Relaxed structures: Pm-3m YbIn(111) on Fm-3m Cu(111)

1 cell of YbIn(111) on 4 of Cu(111), with [1-10] along [10-1]; the film is strained by −4.6% and −4.6% in the plane and +1.7% along its normal. The learned potential PET-MAD placed the film on the substrate, for up to three pairs of terminations. DFT then relaxed up to 6 Å on each side of the interface, with the rest of the substrate held and the rest of the film rigid, and the same atoms of each slab alone.

The interface (24 Cu, 6 In and 6 Yb atoms), relaxed in r2SCAN+rVV10:
36
Lattice="5.0479 0 0 -2.5239 4.3716 0 0 0 38.4" pbc="T T F"
Cu 1.262 0.724 6.93
Cu 3.787 0.724 6.93
Cu 0.001 2.909 6.93
Cu 2.525 2.909 6.93
Cu 0 1.452 8.958
Cu 2.524 1.452 8.958
Cu -1.262 3.638 8.958
Cu 1.262 3.638 8.958
Cu 0.005 0.002 10.99
Cu 2.529 0.002 10.99
Cu -1.257 2.188 10.99
Cu 1.267 2.188 10.99
Cu 1.272 0.725 13.037
Cu 3.803 0.724 13.036
Cu 2.537 2.916 13.037
Cu 0.012 2.913 13.052
Cu 0.029 1.432 15.104
Cu 2.554 1.446 15.059
Cu -1.245 3.639 15.11
Cu 1.304 3.639 15.104
Cu -1.207 2.175 17.114
Cu 1.288 2.177 17.109
Cu 0.042 4.339 17.114
Cu -2.479 4.352 17.29
In 2.549 1.451 19.278
Yb 0.027 2.907 19.84
In -2.502 4.367 21.088
Yb 2.544 1.455 22.331
In 0.022 2.911 23.358
Yb -2.502 4.368 24.499
In 2.546 1.454 25.597
Yb 0.023 2.91 26.725
In -2.502 4.369 27.983
Yb 2.544 1.454 29.025
In 0.018 2.913 30.081
Yb -2.509 4.368 31.401

The strained slab of Pm-3m YbIn(111) alone (6 In and 6 Yb atoms), relaxed in r2SCAN+rVV10:
12
Lattice="5.0479 0 0 -2.5239 4.3716 0 0 0 25.6" pbc="T T F"
In 2.539 1.462 6.66
Yb 0.01 2.922 7.63
In 0.002 0.012 8.563
Yb 2.533 1.465 9.881
In 0.009 2.922 11.046
Yb 0.02 0.002 12.097
In 2.544 1.459 13.195
Yb 0.021 2.916 14.323
In 0.02 0.003 15.581
Yb 2.542 1.459 16.624
In 0.016 2.918 17.68
Yb 0.013 0.002 18.999

The interface (24 Cu, 6 In and 6 Yb atoms), relaxed in r2SCAN+rVV10:
36
Lattice="5.0479 0 0 -2.5239 4.3716 0 0 0 38.4" pbc="T T F"
Cu 1.262 0.724 7.049
Cu 3.787 0.724 7.049
Cu 0.001 2.909 7.049
Cu 2.525 2.909 7.049
Cu 0 1.452 9.076
Cu 2.524 1.452 9.076
Cu -1.262 3.638 9.076
Cu 1.262 3.638 9.076
Cu 0.005 0.002 11.109
Cu 2.529 0.002 11.109
Cu -1.257 2.188 11.109
Cu 1.267 2.188 11.109
Cu 2.529 2.918 13.118
Cu 1.257 0.738 13.176
Cu 3.799 0.738 13.174
Cu 0.004 2.909 13.175
Cu 2.539 1.508 15.172
Cu -1.291 3.616 15.175
Cu 1.321 3.617 15.171
Cu 0.018 1.455 15.365
Cu 2.542 0.001 16.926
Cu -1.235 2.182 17.484
Cu 1.289 2.186 17.463
Cu -2.5 4.366 17.465
Yb 0.052 4.356 19.393
In 2.573 2.901 19.991
Yb 0.033 1.453 21.267
In 2.548 0.001 22.511
Yb 2.551 2.914 23.403
In 0.034 1.453 24.634
Yb 0.033 4.368 25.732
In 2.555 2.915 26.781
Yb 0.033 1.454 28.026
In 0.033 4.36 29.576
Yb 2.555 2.907 30.485
In 0.028 1.451 31.249

The strained slab of Pm-3m YbIn(111) alone (6 In and 6 Yb atoms), relaxed in r2SCAN+rVV10:
12
Lattice="5.0479 0 0 -2.5239 4.3716 0 0 0 25.6" pbc="T T F"
Yb 2.554 0.004 6.805
In 2.553 2.919 7.949
Yb 0.02 1.467 9.062
In 2.535 0.015 10.156
Yb 2.539 2.928 11.298
In 0.018 1.469 12.417
Yb 2.542 0.011 13.515
In 2.54 2.93 14.563
Yb 0.017 1.47 15.809
In 2.542 0.004 17.358
Yb 2.54 2.922 18.268
In 0.013 1.466 19.032
